Relaxed structures from a DFT study of WCl6 adsorbed on Si-terminated tetragonal WSi2(112) precovered with 18.5 W per nm²

They can include metastable forms and reference structures, such as a clean host or a free molecule. Learned potentials proposed many of the starting structures, and made any amorphous part.

A slab (Si60W47), relaxed in rev-vdW-DF2 with the first 48 atoms held:
107
Lattice="12.8777 0 0 -3.2607 9.6582 0 0 0 25" pbc="T T F"
Si 3.079 3.092 6
Si 9.518 3.092 6
Si -0.154 6.311 6
Si 6.285 6.311 6
Si 3.051 9.531 6
Si 9.49 9.531 6
Si 5.51 2.3 6.67
Si 11.949 2.3 6.67
Si 2.276 5.519 6.67
Si 8.715 5.519 6.67
Si -0.957 8.739 6.67
Si 5.482 8.739 6.67
W 1.479 1.485 7.322
W 7.918 1.485 7.322
W 4.685 4.705 7.322
W 11.124 4.705 7.322
W 1.451 7.924 7.322
W 7.89 7.924 7.322
Si 3.887 0.671 7.973
Si 10.326 0.671 7.973
Si 0.654 3.89 7.973
Si 7.093 3.89 7.973
Si 3.86 7.109 7.973
Si 10.299 7.109 7.973
Si 3.085 3.098 8.643
Si 9.524 3.098 8.643
Si -0.148 6.317 8.643
Si 6.29 6.317 8.643
Si 3.057 9.537 8.643
Si 9.496 9.537 8.643
W 5.493 2.283 9.294
W 11.932 2.283 9.294
W 2.26 5.503 9.294
W 8.699 5.503 9.294
W -0.973 8.722 9.294
W 5.465 8.722 9.294
Si 1.462 1.468 9.946
Si 7.901 1.468 9.946
Si 4.668 4.688 9.946
Si 11.107 4.688 9.946
Si 1.435 7.907 9.946
Si 7.874 7.907 9.946
Si 3.893 0.676 10.616
Si 10.332 0.676 10.616
Si 0.66 3.896 10.616
Si 7.099 3.896 10.616
Si 3.866 7.115 10.616
Si 10.304 7.115 10.616
W 3.071 3.082 11.299
W 9.507 3.079 11.273
W -0.154 6.308 11.303
W 6.267 6.31 11.278
W 3.053 9.517 11.308
W 9.476 9.533 11.304
Si 5.499 2.284 11.911
Si 8.712 5.525 11.865
Si -0.969 8.732 11.943
Si 11.911 2.274 11.961
Si 2.251 5.482 11.964
Si 5.445 8.701 11.953
Si 11.106 4.698 12.539
Si 1.461 1.49 12.608
Si 7.92 1.458 12.614
Si 4.678 4.69 12.592
Si 1.46 7.922 12.587
Si 7.875 7.917 12.577
W 3.926 0.669 13.211
W 7.116 3.939 13.159
W 10.302 7.15 13.216
W 10.311 0.678 13.28
W 0.651 3.901 13.269
W 3.849 7.076 13.281
Si -0.134 6.278 13.906
Si 9.438 9.533 13.937
Si 9.468 3.024 13.958
Si 3.062 3.089 13.964
Si 6.252 6.308 13.958
Si 3.075 9.49 14.009
Si 8.67 5.646 14.373
Si 5.8 2.324 14.52
Si 5.429 8.612 14.644
Si 11.845 2.336 14.724
Si -0.913 8.882 14.658
Si 2.179 5.426 14.774
W 10.979 4.741 15.082
W 1.379 1.566 15.207
W 4.85 4.632 15.222
W 7.846 7.869 15.22
W 1.449 8.019 15.209
W 7.978 1.301 15.386
W 3.913 1.421 15.938
W 7.849 3.868 15.985
W 10.49 0.612 16.096
W 0.424 3.994 16.227
W 3.773 6.883 16.229
W -0.912 6.844 16.298
W -2.83 8.972 16.437
W 6.535 6.105 16.731
W 2.954 3.867 16.799
W 9.229 6.164 16.758
W 2.92 9.577 16.813
W 10.305 3.061 16.868
W 5.836 2.634 17.064
W 5.422 8.572 17.118
W -0.197 9.081 17.229
W -0.306 1.659 17.335
W 1.464 6.186 17.285

A slab (Si60W47), relaxed in rev-vdW-DF2 with the first 48 atoms held:
107
Lattice="12.8777 0 0 -3.2607 9.6582 0 0 0 25" pbc="T T F"
Si 3.079 3.092 6
Si 9.518 3.092 6
Si -0.154 6.311 6
Si 6.285 6.311 6
Si 3.051 9.531 6
Si 9.49 9.531 6
Si 5.51 2.3 6.67
Si 11.949 2.3 6.67
Si 2.276 5.519 6.67
Si 8.715 5.519 6.67
Si -0.957 8.739 6.67
Si 5.482 8.739 6.67
W 1.479 1.485 7.322
W 7.918 1.485 7.322
W 4.685 4.705 7.322
W 11.124 4.705 7.322
W 1.451 7.924 7.322
W 7.89 7.924 7.322
Si 3.887 0.671 7.973
Si 10.326 0.671 7.973
Si 0.654 3.89 7.973
Si 7.093 3.89 7.973
Si 3.86 7.109 7.973
Si 10.299 7.109 7.973
Si 3.085 3.098 8.643
Si 9.524 3.098 8.643
Si -0.148 6.317 8.643
Si 6.29 6.317 8.643
Si 3.057 9.537 8.643
Si 9.496 9.537 8.643
W 5.493 2.283 9.294
W 11.932 2.283 9.294
W 2.26 5.503 9.294
W 8.699 5.503 9.294
W -0.973 8.722 9.294
W 5.465 8.722 9.294
Si 1.462 1.468 9.946
Si 7.901 1.468 9.946
Si 4.668 4.688 9.946
Si 11.107 4.688 9.946
Si 1.435 7.907 9.946
Si 7.874 7.907 9.946
Si 3.893 0.676 10.616
Si 10.332 0.676 10.616
Si 0.66 3.896 10.616
Si 7.099 3.896 10.616
Si 3.866 7.115 10.616
Si 10.304 7.115 10.616
W 3.079 3.089 11.303
W 9.5 3.09 11.278
W -0.169 6.313 11.305
W 6.286 6.298 11.308
W 3.044 9.521 11.299
W 9.479 9.518 11.273
Si 11.945 2.306 11.866
Si 2.264 5.513 11.944
Si 5.471 8.723 11.911
Si 5.484 2.263 11.964
Si 8.678 5.482 11.953
Si -0.994 8.713 11.961
Si 1.462 1.478 12.538
Si 7.911 1.471 12.592
Si 4.693 4.703 12.586
Si 11.109 4.697 12.577
Si 1.433 7.93 12.608
Si 7.893 7.897 12.614
W 10.349 0.72 13.16
W 0.658 3.93 13.216
W 3.898 7.109 13.212
W 3.884 0.681 13.268
W 7.083 3.858 13.28
W 10.284 7.117 13.279
Si 3.1 3.059 13.906
Si -0.207 6.314 13.938
Si 9.485 3.09 13.958
Si 6.308 6.272 14.009
Si 3.034 9.527 13.967
Si 9.439 9.463 13.96
Si 11.903 2.427 14.374
Si 5.769 8.764 14.522
Si 8.662 5.394 14.644
Si 2.32 5.664 14.661
Si -1.06 8.777 14.724
Si 5.413 2.207 14.773
W 1.334 1.522 15.08
W 8.083 1.414 15.221
W 11.079 4.651 15.221
W 4.682 4.797 15.207
W 1.35 8.007 15.206
W 7.949 7.74 15.387
W 3.886 7.847 15.939
W 11.074 0.649 15.985
W 10.462 7.053 16.095
W 3.657 0.777 16.228
W 7.008 3.664 16.23
W 2.316 3.624 16.296
W 0.403 5.756 16.44
W 9.767 2.889 16.732
W 6.187 0.647 16.794
W -0.418 2.943 16.759
W 6.151 6.355 16.815
W -2.607 9.503 16.865
W 8.657 5.355 17.118
W 5.802 9.07 17.064
W 3.037 5.852 17.234
W 4.698 2.974 17.281
W -0.336 8.101 17.334

A slab (Si60W47), relaxed in rev-vdW-DF2 with the first 48 atoms held:
107
Lattice="12.8777 0 0 -3.2607 9.6582 0 0 0 25" pbc="T T F"
Si 3.079 3.092 6
Si 9.518 3.092 6
Si -0.154 6.311 6
Si 6.285 6.311 6
Si 3.051 9.531 6
Si 9.49 9.531 6
Si 5.51 2.3 6.67
Si 11.949 2.3 6.67
Si 2.276 5.519 6.67
Si 8.715 5.519 6.67
Si -0.957 8.739 6.67
Si 5.482 8.739 6.67
W 1.479 1.485 7.322
W 7.918 1.485 7.322
W 4.685 4.705 7.322
W 11.124 4.705 7.322
W 1.451 7.924 7.322
W 7.89 7.924 7.322
Si 3.887 0.671 7.973
Si 10.326 0.671 7.973
Si 0.654 3.89 7.973
Si 7.093 3.89 7.973
Si 3.86 7.109 7.973
Si 10.299 7.109 7.973
Si 3.085 3.098 8.643
Si 9.524 3.098 8.643
Si -0.148 6.317 8.643
Si 6.29 6.317 8.643
Si 3.057 9.537 8.643
Si 9.496 9.537 8.643
W 5.493 2.283 9.294
W 11.932 2.283 9.294
W 2.26 5.503 9.294
W 8.699 5.503 9.294
W -0.973 8.722 9.294
W 5.465 8.722 9.294
Si 1.462 1.468 9.946
Si 7.901 1.468 9.946
Si 4.668 4.688 9.946
Si 11.107 4.688 9.946
Si 1.435 7.907 9.946
Si 7.874 7.907 9.946
Si 3.893 0.676 10.616
Si 10.332 0.676 10.616
Si 0.66 3.896 10.616
Si 7.099 3.896 10.616
Si 3.866 7.115 10.616
Si 10.304 7.115 10.616
W 3.077 3.092 11.29
W 9.504 3.091 11.281
W -0.167 6.31 11.305
W 6.282 6.3 11.303
W 3.045 9.518 11.293
W 9.476 9.517 11.27
Si 11.938 2.295 11.877
Si 5.465 8.717 11.921
Si 5.488 2.261 11.96
Si 2.257 5.512 11.961
Si 8.68 5.487 11.951
Si -0.996 8.709 11.957
Si 1.465 1.473 12.512
Si 7.912 1.474 12.583
Si 4.695 4.704 12.569
Si 11.114 4.697 12.588
Si 1.439 7.933 12.598
Si 7.883 7.899 12.617
W 10.347 0.703 13.183
W 0.659 3.924 13.226
W 3.884 0.683 13.252
W 7.09 3.865 13.272
W 3.888 7.116 13.25
W 10.286 7.114 13.277
Si 3.114 3.061 13.885
Si -0.2 6.324 13.941
Si 9.497 3.111 13.956
Si 6.294 6.278 14.006
Si 9.424 9.444 13.998
Si 3.056 9.523 13.995
Si 11.892 2.428 14.394
Si 8.658 5.415 14.646
Si 5.655 8.747 14.554
Si 5.419 2.221 14.744
Si 2.331 5.658 14.716
Si -1.043 8.778 14.708
W 1.35 1.518 15.028
W 8.086 1.442 15.193
W 4.696 4.73 15.162
W 1.352 8.045 15.177
W 11.086 4.675 15.254
W 7.902 7.764 15.378
W 10.921 0.653 15.982
W 10.432 7.088 16.076
W 3.853 7.585 16.052
W 3.653 0.796 16.211
W 7.037 3.663 16.238
W 2.237 3.586 16.253
W 0.424 5.83 16.455
W 6.17 0.619 16.717
W -0.452 2.873 16.77
W 9.758 2.927 16.765
W 6.122 6.326 16.819
W -2.73 9.569 16.807
W 8.662 5.386 17.116
W 5.656 9.067 17.054
W 4.716 3.09 17.251
W -0.382 8.146 17.292
W 3.192 5.585 17.392

A slab (Si60W47), relaxed in rev-vdW-DF2 with the first 48 atoms held:
107
Lattice="12.8777 0 0 -3.2607 9.6582 0 0 0 25" pbc="T T F"
Si 3.079 3.092 6
Si 9.518 3.092 6
Si -0.154 6.311 6
Si 6.285 6.311 6
Si 3.051 9.531 6
Si 9.49 9.531 6
Si 5.51 2.3 6.67
Si 11.949 2.3 6.67
Si 2.276 5.519 6.67
Si 8.715 5.519 6.67
Si -0.957 8.739 6.67
Si 5.482 8.739 6.67
W 1.479 1.485 7.322
W 7.918 1.485 7.322
W 4.685 4.705 7.322
W 11.124 4.705 7.322
W 1.451 7.924 7.322
W 7.89 7.924 7.322
Si 3.887 0.671 7.973
Si 10.326 0.671 7.973
Si 0.654 3.89 7.973
Si 7.093 3.89 7.973
Si 3.86 7.109 7.973
Si 10.299 7.109 7.973
Si 3.085 3.098 8.643
Si 9.524 3.098 8.643
Si -0.148 6.317 8.643
Si 6.29 6.317 8.643
Si 3.057 9.537 8.643
Si 9.496 9.537 8.643
W 5.493 2.283 9.294
W 11.932 2.283 9.294
W 2.26 5.503 9.294
W 8.699 5.503 9.294
W -0.973 8.722 9.294
W 5.465 8.722 9.294
Si 1.462 1.468 9.946
Si 7.901 1.468 9.946
Si 4.668 4.688 9.946
Si 11.107 4.688 9.946
Si 1.435 7.907 9.946
Si 7.874 7.907 9.946
Si 3.893 0.676 10.616
Si 10.332 0.676 10.616
Si 0.66 3.896 10.616
Si 7.099 3.896 10.616
Si 3.866 7.115 10.616
Si 10.304 7.115 10.616
W 3.079 3.09 11.287
W 9.504 3.083 11.287
W -0.169 6.319 11.3
W 6.281 6.299 11.303
W 3.046 9.521 11.286
W 9.475 9.52 11.28
Si 11.927 2.279 11.895
Si 2.258 5.503 11.922
Si 5.466 8.712 11.928
Si 5.493 2.263 11.957
Si 8.684 5.486 11.951
Si -0.997 8.727 11.951
Si 1.459 1.486 12.547
Si 7.921 1.468 12.586
Si 4.701 4.687 12.568
Si 11.116 4.693 12.587
Si 1.433 7.944 12.577
Si 7.883 7.912 12.617
W 10.348 0.68 13.227
W 0.66 3.917 13.201
W 3.881 0.699 13.256
W 7.103 3.868 13.282
W 3.876 7.099 13.253
W 10.283 7.13 13.258
Si 3.113 3.069 13.917
Si -0.22 6.345 13.926
Si 3.088 9.502 13.949
Si 9.498 3.099 13.992
Si 6.309 6.289 13.986
Si 9.434 9.47 14.047
Si 11.884 2.401 14.431
Si 2.24 5.599 14.51
Si 8.675 5.47 14.636
Si 5.522 8.634 14.587
Si -1.007 8.83 14.698
Si 5.47 2.193 14.765
W 1.381 1.604 15.111
W 1.39 8.07 15.146
W 8.081 1.37 15.182
W 4.738 4.706 15.153
W 11.106 4.702 15.224
W 7.895 7.807 15.363
W 10.688 0.631 16.03
W 10.463 7.113 16.023
W 3.679 0.828 16.242
W 7.252 3.636 16.169
W 3.664 7.084 16.214
W 2.403 3.904 16.381
W 0.438 5.815 16.395
W 6.182 0.304 16.622
W -0.274 2.81 16.744
W 9.894 2.963 16.766
W -2.804 9.579 16.762
W 6.167 6.112 16.891
W 5.413 8.756 17.014
W 8.79 5.427 17.128
W 4.972 3.069 17.228
W -0.38 8.18 17.232
W 3.842 5.254 17.984

A slab (Cl6Si60W48, net moment 1.6 μB), relaxed in rev-vdW-DF2 with the first 48 atoms held:
114
Lattice="12.8777 0 0 -3.2607 9.6582 0 0 0 30" pbc="T T F"
Si 3.079 3.092 6
Si 9.518 3.092 6
Si -0.154 6.311 6
Si 6.285 6.311 6
Si 3.051 9.531 6
Si 9.49 9.531 6
Si 5.51 2.3 6.67
Si 11.949 2.3 6.67
Si 2.276 5.519 6.67
Si 8.715 5.519 6.67
Si -0.957 8.739 6.67
Si 5.482 8.739 6.67
W 1.479 1.485 7.321
W 7.918 1.485 7.321
W 4.685 4.705 7.321
W 11.124 4.705 7.321
W 1.451 7.924 7.321
W 7.89 7.924 7.321
Si 3.887 0.671 7.973
Si 10.326 0.671 7.973
Si 0.654 3.89 7.973
Si 7.093 3.89 7.973
Si 3.86 7.109 7.973
Si 10.299 7.109 7.973
Si 3.085 3.098 8.643
Si 9.524 3.098 8.643
Si -0.148 6.317 8.643
Si 6.29 6.317 8.643
Si 3.057 9.537 8.643
Si 9.496 9.537 8.643
W 5.493 2.283 9.294
W 11.932 2.283 9.294
W 2.26 5.503 9.294
W 8.699 5.503 9.294
W -0.973 8.722 9.294
W 5.465 8.722 9.294
Si 1.462 1.468 9.946
Si 7.901 1.468 9.946
Si 4.668 4.688 9.946
Si 11.107 4.688 9.946
Si 1.435 7.907 9.946
Si 7.874 7.907 9.946
Si 3.893 0.676 10.616
Si 10.332 0.676 10.616
Si 0.66 3.896 10.616
Si 7.099 3.896 10.616
Si 3.866 7.115 10.616
Si 10.304 7.115 10.616
W 3.072 3.08 11.306
W 9.512 3.082 11.276
W -0.154 6.307 11.311
W 6.262 6.305 11.275
W 3.054 9.517 11.309
W 9.473 9.533 11.301
Si 5.505 2.283 11.915
Si 8.713 5.525 11.865
Si -0.973 8.726 11.941
Si 11.913 2.279 11.958
Si 2.249 5.482 11.966
Si 5.445 8.697 11.95
Si 1.458 1.485 12.608
Si 7.927 1.462 12.611
Si 4.684 4.683 12.6
Si 11.105 4.703 12.56
Si 1.461 7.921 12.6
Si 7.87 7.909 12.566
W 3.924 0.659 13.199
W 7.118 3.944 13.154
W 10.295 7.151 13.223
W 10.309 0.674 13.271
W 0.658 3.896 13.28
W 3.847 7.079 13.287
Si 9.48 3.038 13.94
Si -0.133 6.258 13.928
Si 9.421 9.539 13.928
Si 3.08 3.081 13.951
Si 6.236 6.279 13.965
Si 3.095 9.504 13.998
Si 8.668 5.614 14.381
Si 5.889 2.341 14.566
Si 5.447 8.608 14.626
Si -0.908 8.845 14.605
Si 11.85 2.321 14.708
Si 2.203 5.404 14.803
W 10.954 4.737 15.13
W 1.424 1.542 15.203
W 4.841 4.58 15.24
W 7.847 7.835 15.184
W 1.479 8.032 15.217
W 8.055 1.296 15.4
W 3.978 1.472 15.897
W 7.85 3.843 16.016
W 10.566 0.564 16.102
W 0.42 3.959 16.205
W 3.815 6.873 16.183
W -0.857 6.898 16.315
W -2.83 9.015 16.385
W 6.589 6.092 16.699
W 9.297 6.221 16.737
W 2.999 9.593 16.752
W 10.507 2.95 16.916
W 2.946 3.74 16.901
W 5.463 8.543 17.104
W 5.892 2.602 17.215
W -0.313 9.232 17.242
W 1.478 6.109 17.272
W -0.106 1.777 17.523
Cl 2.961 4.853 19.027
Cl 3.339 0.062 19.483
Cl 5.516 2.932 19.565
Cl 0.655 2.018 19.782
W 3.077 2.59 20.091
Cl 2.207 3.981 21.756
Cl 3.964 1.491 21.952

A slab (Cl6Si60W48, net moment 1.6 μB), relaxed in rev-vdW-DF2 with the first 48 atoms held:
114
Lattice="12.8777 0 0 -3.2607 9.6582 0 0 0 30" pbc="T T F"
Si 3.079 3.092 6
Si 9.518 3.092 6
Si -0.154 6.311 6
Si 6.285 6.311 6
Si 3.051 9.531 6
Si 9.49 9.531 6
Si 5.51 2.3 6.67
Si 11.949 2.3 6.67
Si 2.276 5.519 6.67
Si 8.715 5.519 6.67
Si -0.957 8.739 6.67
Si 5.482 8.739 6.67
W 1.479 1.485 7.321
W 7.918 1.485 7.321
W 4.685 4.705 7.321
W 11.124 4.705 7.321
W 1.451 7.924 7.321
W 7.89 7.924 7.321
Si 3.887 0.671 7.973
Si 10.326 0.671 7.973
Si 0.654 3.89 7.973
Si 7.093 3.89 7.973
Si 3.86 7.109 7.973
Si 10.299 7.109 7.973
Si 3.085 3.098 8.643
Si 9.524 3.098 8.643
Si -0.148 6.317 8.643
Si 6.29 6.317 8.643
Si 3.057 9.537 8.643
Si 9.496 9.537 8.643
W 5.493 2.283 9.294
W 11.932 2.283 9.294
W 2.26 5.503 9.294
W 8.699 5.503 9.294
W -0.973 8.722 9.294
W 5.465 8.722 9.294
Si 1.462 1.468 9.946
Si 7.901 1.468 9.946
Si 4.668 4.688 9.946
Si 11.107 4.688 9.946
Si 1.435 7.907 9.946
Si 7.874 7.907 9.946
Si 3.893 0.676 10.616
Si 10.332 0.676 10.616
Si 0.66 3.896 10.616
Si 7.099 3.896 10.616
Si 3.866 7.115 10.616
Si 10.304 7.115 10.616
W 3.072 3.08 11.306
W 9.512 3.082 11.276
W -0.154 6.307 11.311
W 6.262 6.305 11.275
W 3.054 9.517 11.308
W 9.473 9.533 11.301
Si 5.505 2.283 11.916
Si 8.712 5.525 11.865
Si -0.973 8.726 11.942
Si 11.913 2.279 11.958
Si 2.249 5.483 11.966
Si 5.446 8.697 11.951
Si 1.458 1.485 12.609
Si 7.927 1.462 12.611
Si 4.685 4.683 12.6
Si 11.105 4.703 12.56
Si 1.46 7.921 12.6
Si 7.871 7.91 12.566
W 3.923 0.659 13.2
W 7.118 3.944 13.155
W 10.295 7.151 13.223
W 10.309 0.674 13.27
W 0.658 3.896 13.28
W 3.847 7.079 13.287
Si 9.48 3.038 13.939
Si -0.133 6.258 13.928
Si 9.422 9.54 13.928
Si 3.08 3.082 13.951
Si 6.236 6.28 13.966
Si 3.095 9.504 13.997
Si 8.669 5.614 14.381
Si 5.887 2.341 14.567
Si 5.447 8.607 14.626
Si -0.907 8.845 14.606
Si 11.849 2.321 14.708
Si 2.204 5.403 14.803
W 10.953 4.738 15.13
W 1.424 1.543 15.203
W 4.841 4.581 15.24
W 7.848 7.836 15.183
W 1.48 8.03 15.216
W 8.055 1.297 15.399
W 3.977 1.471 15.898
W 7.849 3.844 16.017
W 10.566 0.563 16.101
W 0.419 3.96 16.204
W 3.814 6.873 16.185
W -0.859 6.899 16.315
W -2.832 9.018 16.386
W 6.589 6.094 16.699
W 9.296 6.221 16.738
W 2.999 9.594 16.75
W 10.508 2.95 16.916
W 2.945 3.741 16.901
W 5.459 8.546 17.105
W 5.892 2.604 17.215
W -0.314 9.232 17.244
W 1.475 6.108 17.27
W -0.105 1.779 17.524
Cl 2.959 4.854 19.027
Cl 3.325 0.067 19.487
Cl 5.512 2.939 19.56
Cl 0.65 2.027 19.784
W 3.07 2.595 20.093
Cl 2.202 3.986 21.758
Cl 3.968 1.501 21.951

A slab (Cl6Si60W48), relaxed in rev-vdW-DF2 with the first 48 atoms held:
114
Lattice="12.8777 0 0 -3.2607 9.6582 0 0 0 30" pbc="T T F"
Si 3.079 3.092 6
Si 9.518 3.092 6
Si -0.154 6.311 6
Si 6.285 6.311 6
Si 3.051 9.531 6
Si 9.49 9.531 6
Si 5.51 2.3 6.67
Si 11.949 2.3 6.67
Si 2.276 5.519 6.67
Si 8.715 5.519 6.67
Si -0.957 8.739 6.67
Si 5.482 8.739 6.67
W 1.479 1.485 7.321
W 7.918 1.485 7.321
W 4.685 4.705 7.321
W 11.124 4.705 7.321
W 1.451 7.924 7.321
W 7.89 7.924 7.321
Si 3.887 0.671 7.973
Si 10.326 0.671 7.973
Si 0.654 3.89 7.973
Si 7.093 3.89 7.973
Si 3.86 7.109 7.973
Si 10.299 7.109 7.973
Si 3.085 3.098 8.643
Si 9.524 3.098 8.643
Si -0.148 6.317 8.643
Si 6.29 6.317 8.643
Si 3.057 9.537 8.643
Si 9.496 9.537 8.643
W 5.493 2.283 9.294
W 11.932 2.283 9.294
W 2.26 5.503 9.294
W 8.699 5.503 9.294
W -0.973 8.722 9.294
W 5.465 8.722 9.294
Si 1.462 1.468 9.946
Si 7.901 1.468 9.946
Si 4.668 4.688 9.946
Si 11.107 4.688 9.946
Si 1.435 7.907 9.946
Si 7.874 7.907 9.946
Si 3.893 0.676 10.616
Si 10.332 0.676 10.616
Si 0.66 3.896 10.616
Si 7.099 3.896 10.616
Si 3.866 7.115 10.616
Si 10.304 7.115 10.616
W 3.076 3.093 11.279
W 9.511 3.087 11.288
W -0.162 6.303 11.305
W 6.272 6.306 11.27
W 3.046 9.507 11.289
W 9.479 9.534 11.296
Si 5.502 2.276 11.89
Si 2.264 5.484 11.948
Si 8.696 5.5 11.925
Si -0.991 8.712 11.93
Si 5.455 8.71 11.937
Si 11.898 2.302 11.958
Si 1.468 1.514 12.554
Si 7.902 1.47 12.611
Si 4.71 4.675 12.591
Si 11.085 4.716 12.615
Si 1.456 7.906 12.582
Si 7.895 7.905 12.575
W 3.893 0.678 13.226
W 10.293 0.696 13.235
W 7.099 3.881 13.188
W 0.654 3.918 13.252
W 3.874 7.07 13.276
W 10.295 7.133 13.274
Si -0.15 6.251 13.946
Si 6.298 6.321 13.918
Si 9.404 9.624 13.927
Si 9.467 3.046 14.026
Si 3.146 3.084 13.979
Si 3.068 9.478 13.982
Si 5.564 2.17 14.463
Si -0.992 8.897 14.482
Si 8.627 5.553 14.55
Si 5.494 8.682 14.611
Si 11.887 2.412 14.687
Si 2.358 5.416 14.711
W 1.446 1.657 15.105
W 7.88 7.923 15.146
W 5.043 4.555 15.221
W 10.973 4.773 15.227
W 1.532 7.926 15.171
W 7.867 1.349 15.271
W 10.487 0.615 16.033
W 4.077 6.91 16.087
W 0.511 4.192 16.152
W 3.713 0.701 16.252
W 8.031 3.775 16.263
W -0.801 7.207 16.282
W -2.809 9.198 16.396
W 3.021 3.679 16.707
W 6.86 6.052 16.678
W 9.599 6.487 16.844
W 5.686 2.414 16.855
W 2.968 9.435 16.957
W 11.115 2.872 17.198
W 1.852 6.354 17.209
W 5.609 8.617 17.192
W 1.041 2.067 17.673
W 0.573 8.494 17.962
W 11.921 0.697 18.24
Cl 9.13 3.301 18.455
Cl 6.493 6.98 18.856
Cl 4.286 9.559 19.032
Cl 2.768 2.986 19.13
Cl 9.944 6.472 19.099
Cl 11.42 0.085 20.404

A slab (Cl6Si60W48), relaxed in rev-vdW-DF2 with the first 48 atoms held:
114
Lattice="12.8777 0 0 -3.2607 9.6582 0 0 0 30" pbc="T T F"
Si 3.079 3.092 6
Si 9.518 3.092 6
Si -0.154 6.311 6
Si 6.285 6.311 6
Si 3.051 9.531 6
Si 9.49 9.531 6
Si 5.51 2.3 6.67
Si 11.949 2.3 6.67
Si 2.276 5.519 6.67
Si 8.715 5.519 6.67
Si -0.957 8.739 6.67
Si 5.482 8.739 6.67
W 1.479 1.485 7.321
W 7.918 1.485 7.321
W 4.685 4.705 7.321
W 11.124 4.705 7.321
W 1.451 7.924 7.321
W 7.89 7.924 7.321
Si 3.887 0.671 7.973
Si 10.326 0.671 7.973
Si 0.654 3.89 7.973
Si 7.093 3.89 7.973
Si 3.86 7.109 7.973
Si 10.299 7.109 7.973
Si 3.085 3.098 8.643
Si 9.524 3.098 8.643
Si -0.148 6.317 8.643
Si 6.29 6.317 8.643
Si 3.057 9.537 8.643
Si 9.496 9.537 8.643
W 5.493 2.283 9.294
W 11.932 2.283 9.294
W 2.26 5.503 9.294
W 8.699 5.503 9.294
W -0.973 8.722 9.294
W 5.465 8.722 9.294
Si 1.462 1.468 9.946
Si 7.901 1.468 9.946
Si 4.668 4.688 9.946
Si 11.107 4.688 9.946
Si 1.435 7.907 9.946
Si 7.874 7.907 9.946
Si 3.893 0.676 10.616
Si 10.332 0.676 10.616
Si 0.66 3.896 10.616
Si 7.099 3.896 10.616
Si 3.866 7.115 10.616
Si 10.304 7.115 10.616
W 3.071 3.086 11.301
W 9.505 3.08 11.266
W -0.152 6.304 11.286
W 6.269 6.303 11.281
W 3.047 9.522 11.307
W 9.479 9.533 11.305
Si 5.495 2.279 11.928
Si 8.7 5.516 11.883
Si 11.916 2.274 11.952
Si 2.253 5.486 11.969
Si -0.976 8.725 11.964
Si 5.441 8.697 11.953
Si 11.113 4.697 12.506
Si 1.46 1.489 12.615
Si 7.927 1.462 12.607
Si 4.678 4.695 12.596
Si 1.458 7.93 12.584
Si 7.873 7.91 12.58
W 3.897 0.672 13.204
W 10.325 0.667 13.243
W 7.124 3.915 13.205
W 10.29 7.136 13.218
W 0.645 3.898 13.28
W 3.859 7.081 13.283
Si -0.094 6.306 13.872
Si 9.443 9.528 13.938
Si 9.473 3.036 13.993
Si 3.05 3.106 13.965
Si 6.24 6.304 13.986
Si 3.078 9.51 14.018
Si 8.667 5.601 14.412
Si 5.788 2.328 14.606
Si 5.406 8.661 14.63
Si 11.884 2.383 14.691
Si -0.902 8.915 14.737
Si 2.16 5.446 14.815
W 11.034 4.78 15.019
W 4.799 4.639 15.208
W 7.824 7.886 15.229
W 1.47 7.99 15.163
W 8.008 1.394 15.273
W 1.355 1.592 15.254
W 3.89 1.338 15.878
W 10.496 0.663 16.01
W 7.538 3.87 16.068
W -0.923 6.864 16.238
W 3.811 6.948 16.225
W 0.401 4.014 16.32
W -2.909 8.968 16.453
W 10.154 3.149 16.735
W 2.986 3.88 16.83
W 9.219 6.06 16.754
W 6.532 6.209 16.771
W 5.481 8.722 17.113
W 5.676 2.54 17.201
W -0.411 1.707 17.333
W -0.064 9.04 17.342
W 2.656 9.316 17.292
W 1.411 6.335 17.385
Cl 7.84 0.443 18.815
Cl 4.218 3.605 18.909
W 1.617 8.554 19.556
Cl -0.74 9.282 19.65
Cl 0.751 6.263 19.676
Cl 3.499 7.52 20.42
Cl 5.274 0.816 20.745
